Relaxed structures: SnO on GaSe

In the stack, the two sheets are strained by up to about 3% to share a cell.

The stack (Ga30O26Se30Sn26), relaxed in r2SCAN+rVV10:
112
Lattice="13.5381 0 0 -0.2598 13.5356 0 0 0 24.9998" pbc="T T F"
Se 7.822 0.296 7.001
Se 4.194 1.198 7.001
Se 0.566 2.101 7.002
Se 10.478 3.003 7.002
Se 6.849 3.905 7.002
Se 3.222 4.808 7.003
Se 13.133 5.71 7.002
Se 9.505 6.612 7.001
Se 5.877 7.515 7.002
Se 2.25 8.417 7.002
Se 12.16 9.319 7
Se 8.533 10.222 7.001
Se 4.906 11.124 7.001
Se 1.278 12.026 7
Se 11.189 12.929 7.001
Ga 13.534 0.004 8.162
Ga 9.905 0.909 8.162
Ga 6.28 1.807 8.161
Ga 2.652 2.711 8.163
Ga 12.56 3.617 8.162
Ga 8.936 4.515 8.161
Ga 5.307 5.419 8.163
Ga 1.677 6.324 8.162
Ga 11.59 7.222 8.161
Ga 7.962 8.126 8.163
Ga 4.332 9.031 8.162
Ga 0.707 9.929 8.161
Ga 10.618 10.833 8.162
Ga 6.988 11.738 8.162
Ga 3.363 12.636 8.161
Ga 13.533 0.005 10.598
Ga 9.905 0.91 10.594
Ga 6.281 1.807 10.595
Ga 2.651 2.711 10.602
Ga 12.56 3.616 10.598
Ga 8.937 4.514 10.598
Ga 5.307 5.418 10.603
Ga 1.676 6.324 10.599
Ga 11.591 7.221 10.596
Ga 7.962 8.126 10.601
Ga 4.332 9.031 10.596
Ga 0.708 9.929 10.592
Ga 10.617 10.834 10.598
Ga 6.989 11.738 10.593
Ga 3.365 12.636 10.591
Se 4.907 11.129 11.748
Se 7.828 0.297 11.75
Se 4.196 1.191 11.756
Se 0.569 2.1 11.766
Se 10.483 3.003 11.76
Se 6.85 3.901 11.763
Se 3.222 4.809 11.769
Se 13.132 5.713 11.764
Se 9.501 6.611 11.763
Se 5.875 7.518 11.767
Se 2.247 8.424 11.756
Se 12.155 9.318 11.755
Se 8.531 10.224 11.762
Se 1.276 12.021 11.75
Se 11.19 12.929 11.761
Sn 7.073 0.168 15.64
Sn 12.266 1.212 15.633
Sn 3.912 2.259 15.637
Sn 9.098 3.295 15.635
Sn 0.751 4.333 15.632
Sn 5.936 5.377 15.632
Sn 11.128 6.418 15.634
Sn 2.777 7.452 15.636
Sn 7.96 8.497 15.632
Sn 13.154 9.542 15.637
Sn 4.794 10.577 15.642
Sn 9.983 11.623 15.633
Sn 1.636 12.67 15.641
O 0.308 0.17 16.802
O 2.906 0.693 16.837
O 5.495 1.213 16.803
O 8.09 1.731 16.835
O 10.684 2.252 16.8
O 13.276 2.773 16.832
O 2.331 3.295 16.803
O 4.927 3.816 16.835
O 7.519 4.335 16.801
O 10.113 4.856 16.831
O 12.708 5.375 16.801
O 1.76 5.895 16.834
O 4.357 6.417 16.805
O 6.949 6.937 16.832
O 9.544 7.458 16.799
O 12.137 7.981 16.832
O 1.193 8.499 16.804
O 3.784 9.017 16.837
O 6.38 9.54 16.803
O 8.972 10.061 16.831
O 11.565 10.582 16.8
O 0.623 11.105 16.835
O 3.214 11.624 16.805
O 5.808 12.142 16.836
O 8.4 12.665 16.8
O 10.995 13.185 16.831
Sn 9.673 0.691 17.999
Sn 1.321 1.732 18.001
Sn 6.507 2.774 18.001
Sn 11.694 3.814 18
Sn 3.343 4.856 18.002
Sn 8.531 5.897 17.999
Sn 0.18 6.937 18.001
Sn 5.368 7.979 18.002
Sn 10.554 9.02 17.999
Sn 2.203 10.061 18.002
Sn 7.391 11.102 18.001
Sn 12.577 12.143 18
Sn 4.227 13.187 18.002
